Relaxed structures from a DFT study of Pd on Rh's site at the 1/2⟨110⟩ edge dislocation in Rh (Fm-3m)

They can include metastable forms and reference structures, such as a clean host or a free molecule. Learned potentials proposed many of the starting structures, and made any amorphous part.

The defect in the dipole's cell (PdRh743), relaxed in PBEsol with the first 504 atoms held:
744
Lattice="41.6992 0 0 0.0692 26.1953 2.3156 0 0 9.2623" pbc="T T T"
Rh 36.153 1.019 0.745
Rh 14 1.176 0.719
Rh 38.925 1.153 0.724
Rh 0.006 1.285 0.7
Rh 11.214 1.309 0.691
Rh 2.791 1.379 0.671
Rh 5.601 1.407 0.656
Rh 8.422 1.389 0.664
Rh 22.491 7.32 0.716
Rh 25.157 7.276 0.715
Rh 27.825 7.275 0.715
Rh 30.493 7.317 0.715
Rh 19.832 7.403 0.717
Rh 33.156 7.396 0.716
Rh 17.188 7.516 0.725
Rh 35.806 7.503 0.72
Rh 38.43 7.634 0.739
Rh 27.861 0.737 0.801
Rh 30.628 0.792 0.788
Rh 33.389 0.894 0.767
Rh 14.578 7.658 0.751
Rh 12.017 7.824 0.811
Rh 41.007 7.792 0.788
Rh 1.848 7.905 0.868
Rh 4.384 7.889 0.949
Rh 9.481 7.899 0.9
Rh 6.939 7.875 0.963
Rh 7.033 3.547 1.344
Rh 12.718 3.399 1.441
Rh 1.308 3.503 1.411
Rh 9.903 3.521 1.391
Rh 4.162 3.551 1.354
Rh 23.738 2.932 1.529
Rh 26.478 2.904 1.532
Rh 29.216 2.93 1.529
Rh 20.998 3.008 1.517
Rh 31.953 3.004 1.519
Rh 18.252 3.119 1.499
Rh 34.696 3.109 1.502
Rh 37.447 3.234 1.481
Rh 15.493 3.253 1.474
Rh 40.213 3.371 1.452
Rh 29.138 9.481 1.477
Rh 31.776 9.541 1.483
Rh 34.407 9.638 1.492
Rh 37.022 9.764 1.509
Rh 13.395 9.936 1.548
Rh 39.62 9.91 1.537
Rh 34.248 16.243 1.51
Rh 36.844 16.389 1.54
Rh 0.509 10.043 1.577
Rh 3.093 10.103 1.615
Rh 5.663 10.103 1.632
Rh 8.229 10.099 1.623
Rh 10.809 10.058 1.59
Rh 39.457 16.518 1.558
Rh 0.388 16.619 1.567
Rh 3.026 16.684 1.574
Rh 5.665 16.708 1.577
Rh 8.304 16.691 1.575
Rh 5.607 5.671 1.94
Rh 2.731 5.662 2.002
Rh 8.459 5.662 1.965
Rh 11.401 5.601 2.108
Rh 16.992 5.339 2.244
Rh 35.967 5.327 2.25
Rh 14.24 5.472 2.208
Rh 38.702 5.452 2.223
Rh 41.498 5.583 2.156
Rh 30.432 11.698 2.241
Rh 7.062 25.436 2.25
Rh 22.426 5.138 2.272
Rh 25.132 5.09 2.277
Rh 27.836 5.09 2.277
Rh 30.541 5.136 2.273
Rh 19.714 5.225 2.262
Rh 33.25 5.219 2.264
Rh 33.052 11.78 2.257
Rh 35.662 11.901 2.276
Rh 38.263 12.043 2.299
Rh 12.157 12.201 2.336
Rh 40.862 12.181 2.328
Rh 32.866 18.359 2.256
Rh 35.438 18.519 2.309
Rh 38.056 18.652 2.33
Rh 1.667 18.846 2.336
Rh 40.704 18.763 2.335
Rh 4.334 18.893 2.336
Rh 7.002 18.897 2.336
Rh 9.669 18.858 2.336
Rh 34.92 25 2.33
Rh 37.693 25.135 2.309
Rh 12.598 25.284 2.283
Rh 40.458 25.262 2.287
Rh 1.52 25.368 2.266
Rh 4.286 25.429 2.251
Rh 9.834 25.385 2.261
Rh 1.765 12.274 2.36
Rh 4.365 12.309 2.383
Rh 6.959 12.308 2.386
Rh 9.555 12.281 2.368
Rh 32.139 24.871 2.355
Rh 15.391 1.105 3.046
Rh 37.538 1.086 3.05
Rh 12.607 1.247 3.021
Rh 40.314 1.221 3.028
Rh 1.398 1.339 3
Rh 4.191 1.401 2.976
Rh 7.014 1.404 2.972
Rh 9.82 1.358 2.991
Rh 23.824 7.293 3.031
Rh 26.491 7.27 3.03
Rh 29.16 7.291 3.031
Rh 21.16 7.357 3.032
Rh 31.826 7.352 3.031
Rh 34.484 7.447 3.033
Rh 18.507 7.456 3.035
Rh 15.878 7.583 3.05
Rh 37.122 7.566 3.042
Rh 31.704 13.924 3.019
Rh 34.305 14.039 3.05
Rh 29.246 0.758 3.112
Rh 32.009 0.839 3.093
Rh 34.77 0.955 3.071
Rh 13.291 7.742 3.093
Rh 39.725 7.71 3.074
Rh 0.58 7.864 3.14
Rh 36.904 14.182 3.078
Rh 39.507 14.319 3.099
Rh 0.423 14.427 3.116
Rh 10.9 14.44 3.12
Rh 3.044 14.491 3.131
Rh 5.663 14.512 3.139
Rh 8.281 14.496 3.134
Rh 36.52 20.767 3.131
Rh 39.245 20.887 3.111
Rh 0.26 20.987 3.099
Rh 2.967 21.057 3.092
Rh 5.671 21.086 3.089
Rh 8.376 21.067 3.091
Rh 3.115 7.908 3.229
Rh 10.748 7.88 3.169
Rh 33.753 20.635 3.176
Rh 5.66 7.875 3.282
Rh 8.213 7.888 3.255
Rh 2.727 3.541 3.696
Rh 5.598 3.55 3.658
Rh 8.47 3.543 3.677
Rh 11.318 3.47 3.736
Rh 25.108 2.911 3.847
Rh 27.847 2.91 3.847
Rh 22.369 2.965 3.84
Rh 30.584 2.962 3.841
Rh 19.627 3.06 3.824
Rh 33.324 3.054 3.827
Rh 16.875 3.184 3.803
Rh 36.07 3.17 3.808
Rh 14.108 3.325 3.774
Rh 38.828 3.302 3.783
Rh 41.604 3.441 3.75
Rh 27.818 9.467 3.79
Rh 30.457 9.506 3.795
Rh 33.093 9.586 3.803
Rh 35.717 9.698 3.815
Rh 38.323 9.835 3.837
Rh 14.689 9.859 3.846
Rh 32.954 16.171 3.806
Rh 35.545 16.317 3.842
Rh 1.567 23.199 3.843
Rh 9.782 23.215 3.841
Rh 4.304 23.256 3.836
Rh 7.043 23.263 3.835
Rh 12.102 10.006 3.884
Rh 40.914 9.983 3.872
Rh 1.802 10.084 3.913
Rh 4.38 10.106 3.942
Rh 6.945 10.101 3.946
Rh 9.517 10.087 3.924
Rh 38.149 16.457 3.866
Rh 40.77 16.573 3.879
Rh 1.706 16.656 3.886
Rh 4.346 16.701 3.892
Rh 6.985 16.704 3.892
Rh 9.623 16.667 3.887
Rh 32.239 22.713 3.938
Rh 35.018 22.852 3.903
Rh 37.778 22.985 3.877
Rh 40.526 23.104 3.858
Rh 9.921 5.642 4.338
Rh 4.181 5.672 4.271
Rh 7.027 5.668 4.258
Rh 1.252 5.631 4.398
Rh 15.623 5.404 4.545
Rh 12.839 5.542 4.488
Rh 40.089 5.519 4.515
Rh 23.779 5.109 4.591
Rh 26.484 5.084 4.593
Rh 29.188 5.107 4.591
Rh 21.071 5.178 4.583
Rh 31.895 5.173 4.585
Rh 18.355 5.279 4.57
Rh 34.607 5.27 4.573
Rh 37.33 5.388 4.554
Rh 31.743 11.733 4.564
Rh 34.359 11.836 4.581
Rh 36.964 11.971 4.602
Rh 39.562 12.115 4.629
Rh 34.145 18.441 4.602
Rh 36.742 18.589 4.638
Rh 39.378 18.711 4.65
Rh 36.308 25.068 4.635
Rh 39.076 25.2 4.614
Rh 0.14 25.319 4.592
Rh 11.216 25.34 4.587
Rh 2.901 25.405 4.573
Rh 5.673 25.44 4.565
Rh 8.449 25.417 4.569
Rh 0.464 12.235 4.659
Rh 10.856 12.248 4.668
Rh 3.066 12.298 4.689
Rh 5.662 12.311 4.703
Rh 8.256 12.3 4.695
Rh 0.334 18.808 4.651
Rh 3 18.874 4.652
Rh 5.669 18.9 4.652
Rh 8.336 18.883 4.652
Rh 30.748 24.82 4.686
Rh 33.53 24.933 4.658
Rh 0.006 1.285 5.331
Rh 11.214 1.309 5.322
Rh 2.791 1.379 5.302
Rh 5.601 1.407 5.287
Rh 8.422 1.389 5.295
Rh 22.491 7.32 5.347
Rh 25.157 7.276 5.346
Rh 27.825 7.275 5.346
Rh 30.493 7.317 5.347
Rh 19.832 7.403 5.348
Rh 33.156 7.396 5.347
Rh 27.861 0.737 5.432
Rh 30.628 0.792 5.419
Rh 33.389 0.894 5.398
Rh 36.153 1.019 5.376
Rh 14 1.176 5.35
Rh 38.925 1.153 5.355
Rh 17.188 7.516 5.356
Rh 35.806 7.503 5.351
Rh 38.43 7.634 5.37
Rh 14.578 7.658 5.382
Rh 12.017 7.824 5.443
Rh 41.007 7.792 5.419
Rh 33.005 13.975 5.351
Rh 35.604 14.11 5.38
Rh 38.204 14.253 5.405
Rh 40.813 14.378 5.423
Rh 1.733 14.465 5.44
Rh 9.59 14.474 5.443
Rh 37.885 20.829 5.435
Rh 40.603 20.94 5.42
Rh 1.614 21.026 5.41
Rh 9.729 21.04 5.409
Rh 4.32 21.077 5.406
Rh 7.023 21.083 5.405
Rh 1.848 7.905 5.5
Rh 9.481 7.899 5.531
Rh 4.354 14.506 5.452
Rh 6.972 14.509 5.454
Rh 32.336 20.574 5.542
Rh 35.145 20.702 5.464
Rh 4.384 7.889 5.58
Rh 6.939 7.875 5.594
Rh 1.308 3.503 6.042
Rh 7.033 3.547 5.975
Rh 9.903 3.521 6.022
Rh 4.162 3.551 5.985
Rh 20.998 3.008 6.148
Rh 18.252 3.119 6.13
Rh 34.696 3.109 6.133
Rh 37.447 3.234 6.112
Rh 15.493 3.252 6.105
Rh 12.718 3.399 6.072
Rh 40.213 3.371 6.083
Rh 29.138 9.481 6.108
Rh 31.776 9.541 6.114
Rh 34.407 9.638 6.123
Rh 37.022 9.764 6.14
Rh 34.248 16.243 6.141
Rh 5.673 23.266 6.15
Rh 23.738 2.932 6.16
Rh 26.478 2.904 6.163
Rh 29.216 2.93 6.161
Rh 31.953 3.004 6.15
Rh 13.395 9.936 6.179
Rh 39.62 9.91 6.169
Rh 0.509 10.043 6.208
Rh 3.093 10.103 6.246
Rh 10.809 10.058 6.221
Rh 36.844 16.389 6.171
Rh 39.457 16.518 6.189
Rh 0.388 16.619 6.198
Rh 3.026 16.684 6.205
Rh 5.665 16.708 6.208
Rh 8.304 16.691 6.206
Rh 33.633 22.782 6.235
Rh 36.4 22.92 6.205
Rh 39.153 23.047 6.183
Rh 0.198 23.155 6.166
Rh 2.935 23.233 6.154
Rh 8.413 23.245 6.153
Rh 11.152 23.174 6.163
Rh 5.663 10.103 6.263
Rh 8.229 10.099 6.254
Rh 2.731 5.662 6.633
Rh 5.607 5.671 6.571
Rh 8.459 5.662 6.597
Rh 11.401 5.601 6.739
Rh 14.24 5.472 6.839
Rh 41.498 5.583 6.787
Rh 22.426 5.138 6.903
Rh 25.132 5.09 6.908
Rh 27.836 5.09 6.908
Rh 30.541 5.136 6.904
Rh 19.714 5.225 6.893
Rh 33.25 5.219 6.895
Rh 16.992 5.339 6.875
Rh 35.967 5.327 6.881
Rh 38.702 5.452 6.854
Rh 30.432 11.698 6.872
Rh 33.052 11.78 6.888
Rh 35.662 11.901 6.907
Rh 38.263 12.043 6.93
Rh 32.866 18.359 6.887
Rh 35.438 18.519 6.94
Rh 37.693 25.135 6.94
Rh 12.598 25.284 6.914
Rh 40.458 25.262 6.919
Rh 1.52 25.368 6.897
Rh 4.286 25.429 6.883
Rh 7.062 25.436 6.881
Rh 9.834 25.385 6.892
Rh 12.157 12.201 6.967
Rh 40.862 12.181 6.959
Rh 1.765 12.274 6.991
Rh 4.365 12.309 7.014
Rh 6.959 12.308 7.017
Rh 9.555 12.281 6.999
Rh 38.056 18.652 6.961
Rh 1.667 18.846 6.967
Rh 40.704 18.763 6.967
Rh 4.334 18.893 6.967
Rh 7.002 18.897 6.967
Rh 9.669 18.858 6.967
Rh 32.139 24.871 6.986
Rh 34.92 25 6.961
Rh 1.398 1.339 7.631
Rh 4.191 1.401 7.607
Rh 7.014 1.404 7.603
Rh 9.82 1.358 7.622
Rh 31.704 13.924 7.65
Rh 29.246 0.758 7.742
Rh 32.009 0.839 7.724
Rh 34.77 0.955 7.702
Rh 15.391 1.105 7.677
Rh 37.538 1.086 7.681
Rh 12.607 1.247 7.652
Rh 40.314 1.221 7.659
Rh 23.824 7.293 7.662
Rh 26.491 7.27 7.661
Rh 29.16 7.291 7.662
Rh 21.16 7.357 7.663
Rh 31.826 7.352 7.662
Rh 34.484 7.447 7.663
Rh 18.507 7.456 7.666
Rh 15.878 7.583 7.681
Rh 37.122 7.566 7.673
Rh 13.291 7.742 7.723
Rh 39.725 7.71 7.705
Rh 34.305 14.039 7.682
Rh 36.904 14.182 7.709
Rh 39.507 14.319 7.73
Rh 0.423 14.427 7.747
Rh 39.245 20.887 7.742
Rh 0.26 20.987 7.73
Rh 2.967 21.057 7.723
Rh 5.671 21.086 7.721
Rh 8.376 21.067 7.722
Rh 0.58 7.864 7.771
Rh 10.748 7.88 7.8
Rh 10.9 14.44 7.751
Rh 3.044 14.491 7.762
Rh 5.663 14.512 7.77
Rh 8.281 14.496 7.765
Rh 33.753 20.635 7.808
Rh 36.52 20.767 7.763
Rh 3.115 7.909 7.86
Rh 5.66 7.875 7.913
Rh 8.213 7.888 7.885
Rh 2.727 3.541 8.327
Rh 5.598 3.55 8.288
Rh 8.47 3.543 8.308
Rh 16.874 3.183 8.434
Rh 36.07 3.17 8.439
Rh 14.108 3.325 8.405
Rh 38.828 3.302 8.414
Rh 41.604 3.441 8.381
Rh 11.318 3.469 8.366
Rh 27.818 9.467 8.421
Rh 30.457 9.506 8.426
Rh 33.093 9.586 8.434
Rh 35.717 9.698 8.446
Rh 32.954 16.171 8.437
Rh 25.108 2.911 8.478
Rh 27.847 2.91 8.478
Rh 22.369 2.965 8.471
Rh 30.584 2.962 8.472
Rh 19.627 3.06 8.455
Rh 33.324 3.054 8.457
Rh 38.323 9.835 8.468
Rh 14.689 9.859 8.477
Rh 12.102 10.006 8.515
Rh 40.914 9.983 8.503
Rh 1.802 10.084 8.544
Rh 35.545 16.317 8.473
Rh 38.149 16.457 8.497
Rh 40.77 16.573 8.51
Rh 1.706 16.656 8.517
Rh 4.346 16.701 8.523
Rh 6.985 16.704 8.523
Rh 9.623 16.667 8.518
Rh 35.018 22.852 8.534
Rh 37.778 22.985 8.508
Rh 40.526 23.104 8.489
Rh 1.567 23.199 8.474
Rh 9.782 23.215 8.472
Rh 4.304 23.256 8.467
Rh 7.043 23.263 8.466
Rh 4.38 10.106 8.573
Rh 6.945 10.101 8.577
Rh 9.517 10.087 8.555
Rh 32.239 22.713 8.569
Rh 4.181 5.672 8.902
Rh 7.027 5.668 8.889
Rh 1.251 5.631 9.029
Rh 9.921 5.642 8.969
Rh 12.839 5.542 9.119
Rh 40.089 5.519 9.145
Rh 23.779 5.109 9.221
Rh 26.484 5.084 9.224
Rh 29.188 5.107 9.222
Rh 21.071 5.178 9.214
Rh 31.895 5.173 9.216
Rh 18.355 5.279 9.201
Rh 34.607 5.27 9.204
Rh 15.623 5.404 9.176
Rh 37.33 5.388 9.185
Rh 31.743 11.733 9.195
Rh 34.359 11.836 9.212
Rh 36.964 11.971 9.233
Rh 34.145 18.441 9.233
Rh 39.076 25.2 9.245
Rh 0.14 25.319 9.223
Rh 11.216 25.34 9.218
Rh 2.901 25.405 9.204
Rh 5.673 25.44 9.196
Rh 8.449 25.417 9.2
Rh 39.562 12.115 9.259
Rh 0.464 12.235 9.29
Rh 10.856 12.248 9.299
Rh 3.066 12.298 9.32
Rh 5.662 12.311 9.334
Rh 8.256 12.3 9.326
Rh 36.742 18.589 9.269
Rh 39.378 18.711 9.28
Rh 0.334 18.808 9.282
Rh 3 18.874 9.282
Rh 5.669 18.9 9.283
Rh 8.336 18.883 9.282
Rh 30.748 24.82 9.317
Rh 33.53 24.933 9.288
Rh 36.308 25.068 9.266
Rh 33.005 13.975 9.982
Rh 35.604 14.11 10.011
Rh 38.204 14.253 10.035
Rh 1.614 21.026 10.041
Rh 9.729 21.04 10.04
Rh 4.32 21.078 10.036
Rh 7.023 21.083 10.036
Rh 40.813 14.378 10.054
Rh 1.733 14.465 10.071
Rh 4.354 14.506 10.083
Rh 6.972 14.509 10.085
Rh 9.59 14.474 10.074
Rh 35.145 20.702 10.095
Rh 37.885 20.829 10.066
Rh 40.603 20.94 10.051
Rh 32.336 20.574 10.173
Rh 36.4 22.92 10.836
Rh 39.153 23.047 10.813
Rh 0.198 23.155 10.796
Rh 2.935 23.233 10.785
Rh 8.413 23.245 10.784
Rh 11.152 23.174 10.794
Rh 5.673 23.266 10.781
Rh 33.633 22.782 10.866
Rh 16.778 1.036 0.743
Rh 25.085 0.739 0.801
Rh 22.315 0.797 0.787
Rh 19.549 0.901 0.766
Rh 23.938 16.076 1.428
Rh 29.078 16.066 1.432
Rh 21.224 9.547 1.484
Rh 23.86 9.484 1.477
Rh 26.499 9.462 1.474
Rh 18.597 9.649 1.496
Rh 15.987 9.782 1.516
Rh 21.358 16.112 1.476
Rh 31.661 16.116 1.469
Rh 18.777 16.255 1.506
Rh 16.181 16.405 1.539
Rh 13.568 16.536 1.557
Rh 10.941 16.634 1.567
Rh 25.233 18.295 2.091
Rh 27.79 18.285 2.096
Rh 22.576 11.702 2.241
Rh 25.194 11.664 2.229
Rh 27.812 11.662 2.229
Rh 22.696 18.27 2.177
Rh 30.328 18.262 2.17
Rh 19.958 11.786 2.258
Rh 17.351 11.915 2.279
Rh 14.754 12.065 2.305
Rh 20.149 18.366 2.267
Rh 17.589 18.532 2.308
Rh 14.975 18.67 2.329
Rh 12.33 18.78 2.334
Rh 18.146 25.012 2.329
Rh 15.368 25.154 2.306
Rh 23.723 24.79 2.385
Rh 26.54 24.764 2.395
Rh 29.353 24.785 2.383
Rh 20.932 24.878 2.357
Rh 21.312 13.932 3.018
Rh 23.912 13.874 2.99
Rh 26.507 13.86 2.979
Rh 29.102 13.869 2.99
Rh 26.474 0.731 3.118
Rh 20.932 0.844 3.093
Rh 23.698 0.76 3.111
Rh 18.166 0.966 3.07
Rh 18.712 14.049 3.051
Rh 16.116 14.199 3.08
Rh 13.514 14.338 3.101
Rh 16.526 20.784 3.134
Rh 13.798 20.906 3.111
Rh 11.084 21.004 3.098
Rh 19.299 20.649 3.188
Rh 22.199 20.54 3.319
Rh 30.873 20.53 3.305
Rh 25.11 20.505 3.417
Rh 27.955 20.499 3.415
Rh 25.227 16.069 3.736
Rh 27.792 16.065 3.737
Rh 22.541 9.51 3.796
Rh 25.179 9.468 3.791
Rh 19.909 9.593 3.805
Rh 17.29 9.712 3.82
Rh 22.654 16.085 3.765
Rh 30.368 16.08 3.764
Rh 20.068 16.177 3.806
Rh 17.479 16.329 3.841
Rh 14.877 16.474 3.865
Rh 12.256 16.589 3.879
Rh 20.825 22.72 3.942
Rh 18.036 22.866 3.906
Rh 15.274 23.004 3.877
Rh 12.524 23.124 3.856
Rh 23.665 22.633 3.997
Rh 26.537 22.622 4.024
Rh 29.409 22.625 3.993
Rh 23.963 18.278 4.436
Rh 26.514 18.297 4.397
Rh 29.061 18.265 4.443
Rh 23.886 11.678 4.549
Rh 26.503 11.658 4.543
Rh 29.122 11.675 4.55
Rh 21.428 18.302 4.522
Rh 31.596 18.294 4.532
Rh 21.266 11.742 4.563
Rh 18.653 11.846 4.583
Rh 16.052 11.988 4.607
Rh 13.456 12.138 4.636
Rh 18.881 18.449 4.598
Rh 16.287 18.604 4.636
Rh 13.655 18.728 4.648
Rh 16.755 25.084 4.633
Rh 13.982 25.222 4.61
Rh 11.001 18.823 4.651
Rh 22.325 24.824 4.688
Rh 25.128 24.77 4.708
Rh 27.951 24.767 4.707
Rh 19.538 24.942 4.658
Rh 22.613 13.895 5.319
Rh 25.211 13.864 5.297
Rh 27.804 13.861 5.297
Rh 30.403 13.889 5.319
Rh 25.086 0.739 5.432
Rh 22.315 0.797 5.419
Rh 19.549 0.901 5.397
Rh 16.779 1.034 5.373
Rh 20.011 13.983 5.35
Rh 17.414 14.123 5.38
Rh 14.816 14.272 5.407
Rh 12.208 14.395 5.426
Rh 15.161 20.847 5.436
Rh 12.44 20.958 5.419
Rh 17.907 20.716 5.471
Rh 20.736 20.585 5.558
Rh 23.678 20.517 5.698
Rh 26.533 20.501 5.74
Rh 29.398 20.505 5.694
Rh 26.51 16.068 6.05
Rh 21.224 9.546 6.116
Rh 23.86 9.484 6.108
Rh 26.499 9.462 6.105
Rh 18.596 9.649 6.127
Rh 15.987 9.782 6.147
Rh 21.362 16.125 6.103
Rh 23.943 16.074 6.063
Rh 29.079 16.066 6.063
Rh 31.661 16.115 6.1
Rh 18.774 16.251 6.14
Rh 16.181 16.405 6.171
Rh 13.569 16.536 6.188
Rh 10.941 16.633 6.199
Rh 19.428 22.789 6.237
Rh 16.655 22.936 6.205
Rh 13.897 23.067 6.181
Rh 25.105 22.626 6.334
Rh 27.974 22.62 6.332
Rh 22.239 22.663 6.285
Rh 30.833 22.655 6.278
Rh 25.238 18.295 6.72
Rh 27.792 18.286 6.726
Rh 22.702 18.282 6.773
Rh 30.329 18.262 6.802
Rh 22.576 11.702 6.872
Rh 25.193 11.666 6.861
Rh 27.812 11.662 6.86
Rh 19.959 11.785 6.888
Rh 17.352 11.918 6.911
Rh 14.754 12.064 6.936
Rh 20.157 18.36 6.867
Rh 17.594 18.531 6.935
Rh 15.367 25.154 6.937
Rh 14.976 18.669 6.959
Rh 12.33 18.78 6.966
Rh 23.723 24.79 7.015
Rh 26.541 24.765 7.027
Rh 29.354 24.784 7.014
Rh 20.931 24.878 6.987
Rh 18.146 25.012 6.961
Rh 21.312 13.929 7.649
Rh 23.912 13.876 7.621
Rh 26.507 13.859 7.61
Rh 29.102 13.869 7.621
Rh 26.474 0.731 7.749
Rh 20.932 0.844 7.724
Rh 23.699 0.761 7.743
Rh 18.165 0.966 7.701
Rh 18.712 14.045 7.681
Rh 16.116 14.199 7.71
Rh 13.514 14.338 7.732
Rh 13.799 20.906 7.742
Rh 11.084 21.004 7.729
Rh 19.312 20.638 7.82
Rh 16.528 20.783 7.766
Rh 30.872 20.53 7.937
Rh 22.213 20.567 7.938
Rh 27.955 20.499 8.046
Rh 25.106 20.504 8.05
Rh 22.541 9.51 8.427
Rh 25.179 9.468 8.421
Rh 19.908 9.592 8.436
Rh 22.655 16.079 8.388
Rh 25.229 16.069 8.368
Rh 27.794 16.064 8.369
Rh 30.368 16.08 8.396
Rh 20.062 16.156 8.432
Rh 17.289 9.712 8.45
Rh 17.479 16.33 8.472
Rh 14.876 16.473 8.496
Rh 12.256 16.589 8.51
Rh 18.04 22.862 8.535
Rh 15.275 23.003 8.508
Rh 12.524 23.124 8.487
Rh 23.674 22.639 8.631
Rh 29.409 22.625 8.624
Rh 20.825 22.722 8.573
Rh 26.537 22.621 8.656
Rh 26.514 18.296 9.029
Rh 23.978 18.274 9.062
Rh 29.061 18.266 9.074
Rh 21.266 11.739 9.196
Rh 23.885 11.678 9.181
Rh 26.503 11.658 9.174
Rh 29.122 11.675 9.181
Rh 18.652 11.845 9.215
Rh 16.051 11.988 9.238
Pd 21.433 18.329 9.155
Rh 31.597 18.294 9.163
Rh 18.868 18.443 9.233
Rh 13.982 25.221 9.241
Rh 13.456 12.138 9.267
Rh 16.289 18.604 9.266
Rh 13.658 18.728 9.279
Rh 11 18.823 9.282
Rh 22.325 24.826 9.318
Rh 25.129 24.772 9.34
Rh 27.951 24.767 9.338
Rh 19.537 24.943 9.289
Rh 16.755 25.083 9.264
Rh 22.613 13.894 9.949
Rh 25.21 13.863 9.928
Rh 27.803 13.861 9.929
Rh 30.403 13.889 9.95
Rh 20.011 13.98 9.982
Rh 17.414 14.124 10.013
Rh 14.817 14.272 10.038
Rh 12.44 20.958 10.05
Rh 12.208 14.395 10.057
Rh 17.91 20.716 10.101
Rh 15.16 20.847 10.067
Rh 20.715 20.611 10.198
Rh 23.664 20.506 10.332
Rh 29.396 20.505 10.326
Rh 26.532 20.501 10.371
Rh 26.508 16.068 10.681
Rh 16.654 22.936 10.836
Rh 13.898 23.067 10.812
Rh 22.242 22.665 10.915
Rh 30.833 22.655 10.909
Rh 19.427 22.794 10.871
Rh 25.1 22.622 10.966
Rh 27.973 22.62 10.963
